Relaxed crystal structures

SmZnSn2 (P4/nmm), relaxed in r2SCAN:
{"group": "P4/nmm", "origin": 2, "cell": {"a": 4.374, "c": 10.046}, "sites": [["Sm", "2c", 0.25, 0.25, 0.2508], ["Zn", "2b", 0.75, 0.25, 0.5], ["Sn", "2a", 0.75, 0.25, 0], ["Sn", "2c", 0.25, 0.25, 0.6721]]}

SmPb2Sn (P4/mmm), relaxed in r2SCAN:
{"group": "P4/mmm", "cell": {"a": 4.83, "c": 4.855}, "sites": [["Sm", "1a", 0, 0, 0], ["Sn", "1c", 0.5, 0.5, 0], ["Pb", "2e", 0, 0.5, 0.5]]}

SmPb2Sn (P4/mmm), relaxed in LDA:
{"group": "P4/mmm", "cell": {"a": 4.728, "c": 4.731}, "sites": [["Sm", "1a", 0, 0, 0], ["Sn", "1c", 0.5, 0.5, 0], ["Pb", "2e", 0, 0.5, 0.5]]}
